Relaxed surfaces of Sc4C5 (Pbam)

Miller indices refer to the conventional cell with roughly a = 6.1 Å, b = 11.2 Å, c = 3.4 Å. A slab's termination, or an adsorbate's site, needn't be the most stable one. Unless it was free, the lattice is the bulk crystal's, which may come from another functional.

A (201) slab (40 C and 32 Sc atoms), relaxed in RPBE:
72
Lattice="9.2267 0 0 0 11.258 0 0 0 23.1917" pbc="T T F"
C 8.579 7.385 7.541
C 4.009 8.197 7.455
C 8.622 8.69 7.455
C 3.966 9.502 7.541
Sc 1.7 7.832 7.816
Sc 6.313 9.055 7.816
Sc 4.315 6.076 8.211
Sc 8.928 10.811 8.211
Sc 4.524 0.358 8.279
Sc 9.138 5.271 8.279
C 2.151 5.67 8.26
C 6.765 11.217 8.26
C 4.725 2.616 8.46
C 0.112 3.013 8.46
Sc 7.075 2.132 8.725
Sc 2.462 3.497 8.725
C 0.482 1.781 8.808
C 5.096 3.849 8.808
C 5.658 7.279 9.614
C 1.044 9.608 9.614
Sc 8.365 7.847 10.012
C 1.414 8.352 10
C 6.027 8.535 10
Sc 3.752 9.04 10.012
Sc 1.906 0.515 10.449
Sc 6.519 5.114 10.449
C 8.75 5.658 10.484
Sc 1.814 6.178 10.487
Sc 6.428 10.709 10.487
C 4.137 11.229 10.484
Sc 4.585 2.148 10.926
C 2.297 2.653 10.934
C 6.91 2.976 10.934
Sc 9.199 3.481 10.926
C 7.002 1.633 11.057
C 2.389 3.996 11.057
C 3.381 7.262 12.135
C 7.995 9.625 12.135
Sc 5.798 7.777 12.265
C 8.086 8.282 12.258
C 3.473 8.605 12.258
Sc 1.185 9.11 12.265
C 1.633 0.029 12.708
Sc 8.569 0.549 12.705
Sc 3.956 5.08 12.705
C 6.246 5.6 12.708
Sc 8.478 6.144 12.743
Sc 3.864 10.743 12.743
Sc 2.018 2.218 13.18
C 8.97 2.723 13.192
C 4.356 2.906 13.192
Sc 6.632 3.411 13.18
C 4.726 1.65 13.578
C 0.113 3.979 13.578
C 0.675 7.41 14.383
C 5.288 9.478 14.383
Sc 3.308 7.761 14.466
Sc 7.922 9.126 14.466
C 5.659 8.245 14.732
C 1.045 8.642 14.732
C 8.232 0.041 14.932
C 3.619 5.588 14.932
Sc 5.859 5.987 14.912
Sc 1.246 10.9 14.912
Sc 6.069 0.447 14.981
Sc 1.455 5.182 14.981
Sc 8.683 2.203 15.376
Sc 4.07 3.426 15.376
C 1.804 1.756 15.651
C 6.375 2.568 15.737
C 1.761 3.061 15.737
C 6.418 3.873 15.651

A (201) slab with H added as an adsorbate (40 C, 1 H and 32 Sc atoms), relaxed in RPBE with the first 42 atoms held:
73
Lattice="9.2267 0 0 0 11.258 0 0 0 23.1917" pbc="T T F"
C 4.009 8.197 6.205
C 8.622 8.69 6.205
C 8.579 7.385 6.291
C 3.966 9.502 6.291
Sc 1.7 7.832 6.566
Sc 6.313 9.055 6.566
Sc 4.524 0.358 7.029
Sc 9.138 5.271 7.029
C 2.151 5.67 7.01
Sc 4.315 6.076 6.961
Sc 8.928 10.811 6.961
C 6.765 11.217 7.01
C 4.725 2.616 7.21
C 0.112 3.013 7.21
Sc 7.075 2.132 7.475
Sc 2.462 3.497 7.475
C 0.482 1.781 7.558
C 5.096 3.849 7.558
C 5.658 7.279 8.364
C 1.044 9.608 8.364
C 1.414 8.352 8.75
C 6.027 8.535 8.75
Sc 8.365 7.847 8.762
Sc 3.752 9.04 8.762
Sc 1.906 0.515 9.199
Sc 6.519 5.114 9.199
C 8.75 5.658 9.234
Sc 1.814 6.178 9.237
Sc 6.428 10.709 9.237
C 4.137 11.229 9.234
Sc 4.585 2.148 9.676
C 2.297 2.653 9.684
C 6.91 2.976 9.684
Sc 9.199 3.481 9.676
C 7.002 1.633 9.807
C 2.389 3.996 9.807
C 3.381 7.262 10.885
C 7.995 9.625 10.885
Sc 5.798 7.777 11.015
C 8.086 8.282 11.008
C 3.473 8.605 11.008
Sc 1.185 9.11 11.015
Sc 8.571 0.548 11.45
C 1.631 0.032 11.452
Sc 3.95 5.081 11.497
C 6.234 5.596 11.464
Sc 8.476 6.146 11.48
Sc 3.865 10.743 11.489
Sc 2.011 2.231 11.923
C 8.958 2.726 11.934
C 4.347 2.904 11.931
Sc 6.627 3.397 11.928
C 4.729 1.643 12.32
C 0.115 3.977 12.33
C 0.702 7.409 13.147
C 5.296 9.47 13.134
Sc 3.321 7.828 13.198
Sc 7.926 9.127 13.216
C 5.673 8.236 13.483
C 1.055 8.655 13.475
C 8.236 0.046 13.674
Sc 6.068 0.445 13.719
Sc 1.393 5.175 13.703
C 3.641 5.607 13.743
Sc 5.929 5.989 13.656
Sc 1.25 10.913 13.656
Sc 8.679 2.207 14.125
Sc 4.084 3.317 14.103
C 1.808 1.777 14.39
C 6.41 3.873 14.404
C 6.367 2.562 14.474
C 1.748 3.084 14.492
H 3.595 5.56 14.874

A (201) slab with H added as an adsorbate (40 C, 1 H and 32 Sc atoms), relaxed in RPBE with the first 42 atoms held:
73
Lattice="9.2267 0 0 0 11.258 0 0 0 23.1917" pbc="T T F"
C 4.009 8.197 6.205
C 8.622 8.69 6.205
C 8.579 7.385 6.291
C 3.966 9.502 6.291
Sc 1.7 7.832 6.566
Sc 6.313 9.055 6.566
Sc 4.524 0.358 7.029
Sc 9.138 5.271 7.029
C 2.151 5.67 7.01
Sc 4.315 6.076 6.961
Sc 8.928 10.811 6.961
C 6.765 11.217 7.01
C 4.725 2.616 7.21
C 0.112 3.013 7.21
Sc 7.075 2.132 7.475
Sc 2.462 3.497 7.475
C 0.482 1.781 7.558
C 5.096 3.849 7.558
C 5.658 7.279 8.364
C 1.044 9.608 8.364
C 1.414 8.352 8.75
C 6.027 8.535 8.75
Sc 8.365 7.847 8.762
Sc 3.752 9.04 8.762
Sc 1.906 0.515 9.199
Sc 6.519 5.114 9.199
C 8.75 5.658 9.234
Sc 1.814 6.178 9.237
Sc 6.428 10.709 9.237
C 4.137 11.229 9.234
Sc 4.585 2.148 9.676
C 2.297 2.653 9.684
C 6.91 2.976 9.684
Sc 9.199 3.481 9.676
C 7.002 1.633 9.807
C 2.389 3.996 9.807
C 3.381 7.262 10.885
C 7.995 9.625 10.885
Sc 5.798 7.777 11.015
C 8.086 8.282 11.008
C 3.473 8.605 11.008
Sc 1.185 9.11 11.015
C 1.626 0.035 11.454
Sc 8.584 0.547 11.465
Sc 3.951 5.1 11.465
C 6.237 5.603 11.457
Sc 8.47 6.14 11.483
Sc 3.837 10.726 11.567
Sc 2.023 2.225 11.926
C 4.354 2.919 11.948
Sc 6.636 3.419 11.933
C 8.978 2.723 11.955
C 4.726 1.666 12.338
C 0.095 3.993 12.309
C 0.651 7.385 13.096
C 5.476 9.475 13.095
Sc 3.352 7.925 13.239
Sc 7.934 9.171 13.221
C 5.728 8.23 13.465
C 0.999 8.6 13.467
H 3.228 10.052 13.647
C 8.249 0.05 13.682
Sc 6.077 0.454 13.724
Sc 1.475 5.21 13.721
C 3.622 5.627 13.702
Sc 5.853 5.989 13.669
Sc 1.347 10.875 13.667
Sc 8.688 2.19 14.134
Sc 4.077 3.457 14.129
C 1.808 1.776 14.401
C 6.423 3.879 14.405
C 6.381 2.575 14.491
C 1.764 3.076 14.481

A (201) slab with OH added as an adsorbate (40 C, 1 H, 1 O and 32 Sc atoms), relaxed in RPBE with the first 42 atoms held:
74
Lattice="9.2267 0 0 0 11.258 0 0 0 23.1917" pbc="T T F"
C 4.009 8.197 6.205
C 8.622 8.69 6.205
C 8.579 7.385 6.291
C 3.966 9.502 6.291
Sc 1.7 7.832 6.566
Sc 6.313 9.055 6.566
Sc 4.524 0.358 7.029
Sc 9.138 5.271 7.029
C 2.151 5.67 7.01
Sc 4.315 6.076 6.961
Sc 8.928 10.811 6.961
C 6.765 11.217 7.01
C 4.725 2.616 7.21
C 0.112 3.013 7.21
Sc 7.075 2.132 7.475
Sc 2.462 3.497 7.475
C 0.482 1.781 7.558
C 5.096 3.849 7.558
C 5.658 7.279 8.364
C 1.044 9.608 8.364
C 1.414 8.352 8.75
C 6.027 8.535 8.75
Sc 8.365 7.847 8.762
Sc 3.752 9.04 8.762
Sc 1.906 0.515 9.199
Sc 6.519 5.114 9.199
C 8.75 5.658 9.234
Sc 1.814 6.178 9.237
Sc 6.428 10.709 9.237
C 4.137 11.229 9.234
Sc 4.585 2.148 9.676
C 2.297 2.653 9.684
C 6.91 2.976 9.684
Sc 9.199 3.481 9.676
C 7.002 1.633 9.807
C 2.389 3.996 9.807
C 3.381 7.262 10.885
C 7.995 9.625 10.885
Sc 5.798 7.777 11.015
C 8.086 8.282 11.008
C 3.473 8.605 11.008
Sc 1.185 9.11 11.015
C 1.629 0.025 11.451
Sc 8.545 0.545 11.473
Sc 3.952 5.07 11.494
C 6.248 5.611 11.473
Sc 8.488 6.149 11.502
Sc 3.879 10.745 11.486
Sc 2.025 2.208 11.922
C 4.378 2.921 11.938
Sc 6.665 3.443 11.917
C 8.984 2.72 11.954
C 4.731 1.655 12.298
C 0.14 3.979 12.304
C 0.66 7.391 13.136
C 5.247 9.514 13.11
Sc 3.282 7.748 13.21
Sc 7.896 9.155 13.226
C 5.629 8.298 13.483
C 1.023 8.622 13.483
Sc 1.246 10.873 13.642
C 8.227 0.032 13.712
C 3.614 5.603 13.695
Sc 5.808 6.036 13.681
Sc 1.504 5.146 13.777
Sc 5.969 0.54 13.909
Sc 8.755 2.135 14.139
Sc 4.156 3.139 14.197
C 6.609 2.733 14.348
C 1.831 1.73 14.357
C 6.496 4.014 14.383
C 1.786 3.031 14.483
O 4.653 1.297 15.41
H 3.809 0.855 15.598

A (201) slab with C added as an adsorbate (41 C and 32 Sc atoms), relaxed in RPBE with the first 42 atoms held:
73
Lattice="9.2267 0 0 0 11.258 0 0 0 23.1917" pbc="T T F"
C 4.009 8.197 6.205
C 8.622 8.69 6.205
C 8.579 7.385 6.291
C 3.966 9.502 6.291
Sc 1.7 7.832 6.566
Sc 6.313 9.055 6.566
Sc 4.524 0.358 7.029
Sc 9.138 5.271 7.029
C 2.151 5.67 7.01
Sc 4.315 6.076 6.961
Sc 8.928 10.811 6.961
C 6.765 11.217 7.01
C 4.725 2.616 7.21
C 0.112 3.013 7.21
Sc 7.075 2.132 7.475
Sc 2.462 3.497 7.475
C 0.482 1.781 7.558
C 5.096 3.849 7.558
C 5.658 7.279 8.364
C 1.044 9.608 8.364
C 1.414 8.352 8.75
C 6.027 8.535 8.75
Sc 8.365 7.847 8.762
Sc 3.752 9.04 8.762
Sc 1.906 0.515 9.199
Sc 6.519 5.114 9.199
C 8.75 5.658 9.234
Sc 1.814 6.178 9.237
Sc 6.428 10.709 9.237
C 4.137 11.229 9.234
Sc 4.585 2.148 9.676
C 2.297 2.653 9.684
C 6.91 2.976 9.684
Sc 9.199 3.481 9.676
C 7.002 1.633 9.807
C 2.389 3.996 9.807
C 3.381 7.262 10.885
C 7.995 9.625 10.885
Sc 5.798 7.777 11.015
C 8.086 8.282 11.008
C 3.473 8.605 11.008
Sc 1.185 9.11 11.015
Sc 3.951 5.101 11.441
C 1.645 0.036 11.482
Sc 8.565 0.519 11.518
C 6.246 5.622 11.467
Sc 8.488 6.146 11.469
Sc 3.822 10.766 11.491
Sc 2.007 2.228 11.93
C 4.367 2.952 11.93
Sc 6.654 3.441 11.939
C 8.969 2.702 11.977
C 4.738 1.708 12.327
C 0.082 3.98 12.306
C 0.635 7.406 13.073
Sc 3.304 7.84 13.221
Sc 7.948 9.127 13.246
C 5.741 8.308 13.49
C 1.037 8.605 13.479
C 8.146 0.025 13.701
Sc 1.461 5.207 13.699
C 3.622 5.616 13.671
Sc 5.855 6.04 13.666
Sc 1.557 10.828 13.707
Sc 5.943 0.514 13.817
C 4.939 9.376 13.764
C 3.923 10.216 13.884
Sc 4.083 3.475 14.115
Sc 8.676 2.106 14.159
C 1.798 1.784 14.401
C 6.415 3.93 14.418
C 6.373 2.625 14.492
C 1.763 3.081 14.475

A (201) slab with N added as an adsorbate (40 C, 1 N and 32 Sc atoms), relaxed in RPBE with the first 42 atoms held:
73
Lattice="9.2267 0 0 0 11.258 0 0 0 23.1917" pbc="T T F"
C 4.009 8.197 6.205
C 8.622 8.69 6.205
C 8.579 7.385 6.291
C 3.966 9.502 6.291
Sc 1.7 7.832 6.566
Sc 6.313 9.055 6.566
Sc 4.524 0.358 7.029
Sc 9.138 5.271 7.029
C 2.151 5.67 7.01
Sc 4.315 6.076 6.961
Sc 8.928 10.811 6.961
C 6.765 11.217 7.01
C 4.725 2.616 7.21
C 0.112 3.013 7.21
Sc 7.075 2.132 7.475
Sc 2.462 3.497 7.475
C 0.482 1.781 7.558
C 5.096 3.849 7.558
C 5.658 7.279 8.364
C 1.044 9.608 8.364
C 1.414 8.352 8.75
C 6.027 8.535 8.75
Sc 8.365 7.847 8.762
Sc 3.752 9.04 8.762
Sc 1.906 0.515 9.199
Sc 6.519 5.114 9.199
C 8.75 5.658 9.234
Sc 1.814 6.178 9.237
Sc 6.428 10.709 9.237
C 4.137 11.229 9.234
Sc 4.585 2.148 9.676
C 2.297 2.653 9.684
C 6.91 2.976 9.684
Sc 9.199 3.481 9.676
C 7.002 1.633 9.807
C 2.389 3.996 9.807
C 3.381 7.262 10.885
C 7.995 9.625 10.885
Sc 5.798 7.777 11.015
C 8.086 8.282 11.008
C 3.473 8.605 11.008
Sc 1.185 9.11 11.015
Sc 3.948 5.101 11.434
C 1.631 0.038 11.473
Sc 8.553 0.534 11.485
C 6.249 5.613 11.457
Sc 8.492 6.146 11.471
Sc 3.808 10.777 11.494
Sc 2.005 2.233 11.929
C 4.363 2.963 11.92
Sc 6.65 3.428 11.925
C 8.964 2.711 11.956
C 4.718 1.711 12.302
C 0.087 3.98 12.321
C 0.675 7.398 13.105
Sc 3.279 7.757 13.19
Sc 7.988 9.105 13.229
C 5.766 8.187 13.509
C 1.063 8.622 13.475
C 8.225 0.016 13.709
Sc 1.45 5.187 13.717
C 3.62 5.59 13.669
Sc 5.863 5.961 13.654
C 5.102 9.312 13.679
Sc 1.309 10.885 13.678
Sc 6.008 0.543 13.765
N 4.327 10.306 13.812
Sc 8.687 2.175 14.14
Sc 4.072 3.445 14.114
C 1.804 1.77 14.384
C 6.421 3.905 14.423
C 6.378 2.601 14.491
C 1.76 3.072 14.479

A (201) slab with N added as an adsorbate (40 C, 1 N and 32 Sc atoms), relaxed in RPBE with the first 42 atoms held:
73
Lattice="9.2267 0 0 0 11.258 0 0 0 23.1917" pbc="T T F"
C 4.009 8.197 6.205
C 8.622 8.69 6.205
C 8.579 7.385 6.291
C 3.966 9.502 6.291
Sc 1.7 7.832 6.566
Sc 6.313 9.055 6.566
Sc 4.524 0.358 7.029
Sc 9.138 5.271 7.029
C 2.151 5.67 7.01
Sc 4.315 6.076 6.961
Sc 8.928 10.811 6.961
C 6.765 11.217 7.01
C 4.725 2.616 7.21
C 0.112 3.013 7.21
Sc 7.075 2.132 7.475
Sc 2.462 3.497 7.475
C 0.482 1.781 7.558
C 5.096 3.849 7.558
C 5.658 7.279 8.364
C 1.044 9.608 8.364
C 1.414 8.352 8.75
C 6.027 8.535 8.75
Sc 8.365 7.847 8.762
Sc 3.752 9.04 8.762
Sc 1.906 0.515 9.199
Sc 6.519 5.114 9.199
C 8.75 5.658 9.234
Sc 1.814 6.178 9.237
Sc 6.428 10.709 9.237
C 4.137 11.229 9.234
Sc 4.585 2.148 9.676
C 2.297 2.653 9.684
C 6.91 2.976 9.684
Sc 9.199 3.481 9.676
C 7.002 1.633 9.807
C 2.389 3.996 9.807
C 3.381 7.262 10.885
C 7.995 9.625 10.885
Sc 5.798 7.777 11.015
C 8.086 8.282 11.008
C 3.473 8.605 11.008
Sc 1.185 9.11 11.015
Sc 3.945 5.098 11.436
C 1.638 0.039 11.479
Sc 8.558 0.524 11.508
C 6.241 5.63 11.471
Sc 8.491 6.145 11.471
Sc 3.816 10.772 11.488
Sc 2.004 2.23 11.932
C 4.361 2.953 11.926
Sc 6.651 3.432 11.936
C 8.965 2.704 11.97
C 4.73 1.709 12.33
C 0.084 3.979 12.311
C 0.67 7.395 13.123
Sc 3.218 7.801 13.193
Sc 7.992 9.115 13.225
N 5.814 8.217 13.436
C 1.033 8.634 13.475
C 8.191 0.006 13.717
Sc 1.451 5.193 13.711
C 3.627 5.624 13.677
Sc 5.845 6.006 13.654
C 5.059 9.253 13.697
Sc 1.446 10.85 13.692
Sc 5.968 0.529 13.806
C 4.129 10.146 13.883
Sc 4.082 3.461 14.115
Sc 8.681 2.133 14.154
C 1.803 1.776 14.397
C 6.413 3.933 14.405
C 6.38 2.625 14.484
C 1.765 3.074 14.485

A (201) slab (50 C and 40 Sc atoms), relaxed in r2SCAN:
90
Lattice="9.1245 0 0 0 11.1604 0 0 0 25.3771" pbc="T T F"
C 5.971 7.329 7.534
C 1.445 8.12 7.452
C 6.008 8.62 7.452
C 1.409 9.412 7.534
Sc 8.292 7.752 7.797
Sc 3.73 8.989 7.797
Sc 1.77 6.012 8.196
Sc 6.333 10.729 8.196
Sc 1.951 0.365 8.251
Sc 6.514 5.215 8.251
C 8.749 5.61 8.272
C 4.187 11.13 8.272
C 2.163 2.591 8.464
C 6.726 2.989 8.464
Sc 4.491 2.133 8.732
Sc 9.053 3.447 8.732
C 7.066 1.756 8.802
C 2.504 3.824 8.802
C 3.098 7.229 9.597
C 7.66 9.511 9.597
Sc 5.752 7.779 9.966
C 8.001 8.252 9.955
C 3.439 8.488 9.955
Sc 1.189 8.962 9.966
Sc 8.488 0.501 10.442
Sc 3.925 5.08 10.442
C 6.144 5.604 10.42
C 1.582 11.137 10.42
Sc 8.408 6.114 10.452
Sc 3.845 10.627 10.452
Sc 2.008 2.131 10.906
C 8.86 2.612 10.912
C 4.298 2.968 10.912
Sc 6.57 3.449 10.906
C 4.48 1.657 11.116
C 9.042 3.923 11.116
C 0.803 7.212 12.071
C 5.365 9.529 12.071
Sc 3.218 7.729 12.225
C 5.474 8.212 12.205
C 0.912 8.528 12.205
Sc 7.78 9.012 12.225
C 8.216 0 12.689
Sc 5.983 0.497 12.711
Sc 1.421 5.083 12.711
C 3.653 5.58 12.689
Sc 5.886 6.077 12.666
Sc 1.324 10.663 12.666
Sc 8.651 2.149 13.152
C 6.395 2.632 13.172
C 1.833 2.948 13.172
Sc 4.089 3.432 13.152
C 1.942 1.632 13.306
C 6.504 3.948 13.306
C 7.389 7.238 14.261
C 2.827 9.503 14.261
Sc 0.737 7.712 14.471
C 3.009 8.192 14.466
C 7.571 8.548 14.466
Sc 5.299 9.029 14.471
Sc 3.462 0.534 14.925
Sc 8.024 5.047 14.925
Sc 3.382 6.081 14.935
Sc 7.944 10.66 14.935
C 5.725 0.024 14.957
C 1.163 5.556 14.957
Sc 6.118 2.198 15.411
C 3.868 2.672 15.422
C 8.43 2.908 15.422
Sc 1.555 3.382 15.411
C 8.772 1.649 15.78
C 4.209 3.931 15.78
C 4.803 7.337 16.575
Sc 7.378 7.713 16.645
Sc 2.816 9.027 16.645
C 0.241 9.404 16.575
C 0.581 8.171 16.913
C 5.143 8.569 16.913
C 3.12 0.03 17.105
C 7.682 5.55 17.105
Sc 0.793 5.946 17.127
Sc 5.356 10.795 17.127
Sc 0.974 0.432 17.181
Sc 5.537 5.148 17.181
Sc 3.577 2.171 17.58
Sc 8.139 3.409 17.58
C 5.898 1.749 17.843
C 1.336 3.832 17.843
C 1.299 2.54 17.926
C 5.861 3.04 17.926

A (201) slab with CSc4 beyond the crystal's formula (46 C and 40 Sc atoms), relaxed in r2SCAN:
86
Lattice="9.1245 0 0 0 11.1604 0 0 0 25.3771" pbc="T T F"
C 1.462 8.075 7.489
C 1.42 9.378 7.563
Sc 8.343 7.746 7.807
Sc 3.694 8.945 7.811
Sc 1.961 0.327 8.248
Sc 1.778 5.98 8.199
Sc 6.37 10.774 8.247
C 4.237 11.068 8.245
Sc 6.519 5.171 8.272
C 8.719 5.606 8.251
C 2.161 2.561 8.46
C 6.712 2.998 8.501
Sc 4.522 2.12 8.725
Sc 9.024 3.406 8.724
C 7.039 1.732 8.797
C 2.498 3.788 8.816
C 3.098 7.211 9.594
C 7.714 9.522 9.653
C 7.967 8.213 9.929
Sc 5.734 7.766 10.002
C 3.433 8.473 9.961
Sc 1.178 8.952 9.975
Sc 3.915 5.065 10.441
C 6.135 5.593 10.405
Sc 3.857 10.607 10.447
C 1.602 11.13 10.428
Sc 8.51 0.488 10.45
Sc 8.399 6.101 10.452
Sc 2.025 2.116 10.907
C 8.869 2.615 10.922
C 4.301 2.958 10.909
Sc 6.567 3.429 10.903
C 4.474 1.64 11.096
C 9.041 3.922 11.116
C 0.774 7.222 12.051
C 5.359 9.519 12.069
Sc 3.221 7.73 12.229
C 5.473 8.2 12.208
C 0.911 8.531 12.217
Sc 7.775 9.025 12.202
C 8.216 0 12.689
Sc 5.981 0.496 12.7
Sc 1.419 5.091 12.711
C 3.653 5.58 12.689
Sc 5.888 6.069 12.666
Sc 1.326 10.664 12.677
Sc 4.086 3.431 13.148
Sc 8.656 2.135 13.175
C 6.396 2.629 13.16
C 1.833 2.961 13.169
C 1.948 1.642 13.308
C 6.533 3.938 13.326
C 7.391 7.238 14.261
C 2.833 9.52 14.281
Sc 0.74 7.732 14.475
C 3.006 8.202 14.468
C 7.562 8.546 14.455
Sc 5.282 9.044 14.471
C 5.705 0.031 14.949
Sc 3.449 0.553 14.931
Sc 8.032 5.059 14.925
Sc 3.392 6.095 14.936
Sc 7.922 10.672 14.927
C 1.172 5.567 14.972
Sc 6.129 2.209 15.402
C 3.874 2.687 15.416
C 8.464 2.948 15.449
Sc 1.573 3.394 15.375
C 8.718 1.639 15.724
C 4.209 3.949 15.783
C 4.808 7.372 16.561
C 0.268 9.429 16.58
Sc 7.408 7.754 16.653
Sc 2.785 9.04 16.652
C 0.595 8.162 16.876
C 5.146 8.6 16.917
C 3.07 0.093 17.133
Sc 0.937 0.386 17.13
C 7.712 5.554 17.126
Sc 0.788 5.99 17.106
Sc 5.346 10.833 17.129
Sc 5.529 5.181 17.178
Sc 3.613 2.215 17.567
Sc 8.088 3.415 17.57
C 5.887 1.782 17.814
C 5.845 3.086 17.889

A (201) slab with C2 beyond the crystal's formula (52 C and 40 Sc atoms), relaxed in r2SCAN:
92
Lattice="9.1245 0 0 0 11.1604 0 0 0 27.1207" pbc="T T F"
C 8.061 8.095 8.336
C 3.508 8.572 8.32
C 3.47 7.278 8.384
C 8.016 9.38 8.416
Sc 1.222 9.061 8.643
Sc 5.776 7.709 8.695
C 5.934 1.045 8.958
Sc 3.939 10.66 8.989
Sc 8.284 0.418 9.087
C 4.918 1.868 9.061
Sc 4.017 5.171 9.116
Sc 8.388 5.988 9.094
C 1.74 11.145 9.118
C 6.234 5.571 9.194
C 8.778 2.608 9.337
C 4.114 2.917 9.328
Sc 1.922 2.131 9.548
Sc 6.581 3.357 9.571
C 0.012 3.824 9.709
C 0.598 7.222 10.464
C 5.118 9.456 10.466
Sc 3.231 7.753 10.811
C 0.946 8.488 10.804
Sc 7.83 8.943 10.845
C 5.497 8.218 10.855
Sc 6.031 0.469 11.307
Sc 1.396 5.078 11.329
C 3.641 5.561 11.266
Sc 1.35 10.648 11.265
C 8.198 11.13 11.287
Sc 5.902 6.102 11.36
C 6.31 2.647 11.744
Sc 4.012 3.401 11.729
Sc 8.643 2.149 11.801
C 1.757 2.976 11.766
C 1.988 1.66 11.956
C 6.657 3.884 12.116
C 2.882 9.515 12.943
C 7.422 7.225 12.965
C 2.972 8.196 13.047
Sc 0.715 7.742 13.1
C 7.541 8.538 13.091
Sc 5.283 9.005 13.096
Sc 3.373 6.059 13.512
Sc 7.943 10.676 13.547
C 5.707 0 13.56
Sc 3.472 0.485 13.573
Sc 8.042 5.101 13.609
C 1.145 5.58 13.56
Sc 6.131 2.155 14.025
C 3.873 2.622 14.03
Sc 1.575 3.418 14.021
C 8.443 2.964 14.074
C 8.532 1.646 14.177
C 3.992 3.936 14.156
C 4.758 7.277 15.004
C 0.302 9.501 15.165
Sc 2.772 9.011 15.32
Sc 7.403 7.76 15.391
C 0.533 8.184 15.355
C 5.105 8.513 15.376
C 3.217 0.031 15.834
Sc 5.513 5.058 15.761
Sc 0.894 6.083 15.792
Sc 5.383 10.692 15.814
Sc 0.94 0.513 15.856
C 7.774 5.599 15.855
Sc 3.585 2.217 16.275
C 1.344 2.672 16.316
C 5.918 2.943 16.266
Sc 8.184 3.407 16.309
C 6.296 1.704 16.655
C 1.692 3.938 16.657
C 2.279 7.336 17.412
Sc 4.833 7.803 17.549
Sc 0.368 9.029 17.573
C 7.301 8.243 17.793
C 2.637 8.552 17.783
C 5.18 5.59 17.926
C 0.55 0.015 18.003
Sc 3.027 5.173 18.026
Sc 7.398 5.99 18.004
Sc 3.131 10.743 18.034
Sc 7.475 0.5 18.132
C 6.496 9.293 18.06
C 5.48 10.116 18.163
Sc 5.639 3.452 18.426
Sc 1.068 2.099 18.478
C 3.398 1.78 18.705
C 7.944 3.882 18.736
C 7.907 2.588 18.801
C 3.354 3.066 18.785

A (201) slab with C2Sc8 beyond the crystal's formula (42 C and 40 Sc atoms), relaxed in r2SCAN:
82
Lattice="9.1245 0 0 0 11.1604 0 0 0 24.9311" pbc="T T F"
Sc 1.667 7.8 7.637
Sc 6.23 8.94 7.637
C 2.142 5.68 8.012
Sc 4.319 5.923 8.018
Sc 8.881 10.817 8.018
C 6.704 11.06 8.012
Sc 4.472 0.375 8.058
Sc 9.035 5.205 8.058
C 4.653 2.544 8.273
C 0.091 3.036 8.273
Sc 6.998 2.163 8.498
Sc 2.436 3.417 8.498
C 0.405 1.769 8.568
C 4.967 3.812 8.568
C 5.613 7.211 9.343
C 1.051 9.53 9.343
C 1.351 8.241 9.733
C 5.914 8.499 9.733
Sc 8.24 7.782 9.794
Sc 3.677 8.958 9.794
Sc 1.882 0.499 10.228
Sc 6.444 5.081 10.228
C 8.656 5.61 10.192
Sc 1.804 6.133 10.233
Sc 6.366 10.608 10.233
C 4.093 11.131 10.192
Sc 4.526 2.132 10.684
C 2.253 2.622 10.691
C 6.815 2.958 10.691
Sc 9.088 3.448 10.684
C 6.988 1.647 10.883
C 2.425 3.933 10.883
C 3.296 7.215 11.855
C 7.858 9.525 11.855
Sc 5.719 7.719 11.986
C 7.972 8.206 11.994
C 3.41 8.535 11.994
Sc 1.157 9.021 11.986
C 1.6 0 12.466
Sc 8.493 0.493 12.476
Sc 3.931 5.087 12.476
C 6.162 5.58 12.466
Sc 8.393 6.074 12.455
Sc 3.83 10.667 12.455
Sc 2.042 2.139 12.945
C 8.914 2.625 12.937
C 4.352 2.955 12.937
Sc 6.604 3.441 12.945
C 4.465 1.635 13.076
C 9.027 3.945 13.076
C 0.774 7.228 14.048
C 5.336 9.513 14.048
Sc 3.235 7.712 14.247
C 5.508 8.202 14.24
C 0.946 8.538 14.24
Sc 7.797 9.028 14.247
C 8.23 0.029 14.739
Sc 5.958 0.553 14.698
Sc 1.395 5.027 14.698
C 3.668 5.551 14.739
Sc 5.879 6.08 14.703
Sc 1.317 10.661 14.703
Sc 8.646 2.202 15.137
Sc 4.084 3.378 15.137
C 6.41 2.661 15.198
C 1.848 2.919 15.198
C 2.148 1.63 15.588
C 6.71 3.95 15.588
C 7.356 7.349 16.363
Sc 0.763 7.743 16.433
Sc 5.326 8.998 16.433
C 2.794 9.392 16.363
C 3.108 8.124 16.658
C 7.67 8.616 16.658
C 5.619 0.1 16.919
Sc 3.442 0.343 16.913
Sc 8.004 5.237 16.913
C 1.057 5.48 16.919
Sc 3.289 5.955 16.873
Sc 7.851 10.785 16.873
Sc 6.094 2.22 17.294
Sc 1.532 3.36 17.294
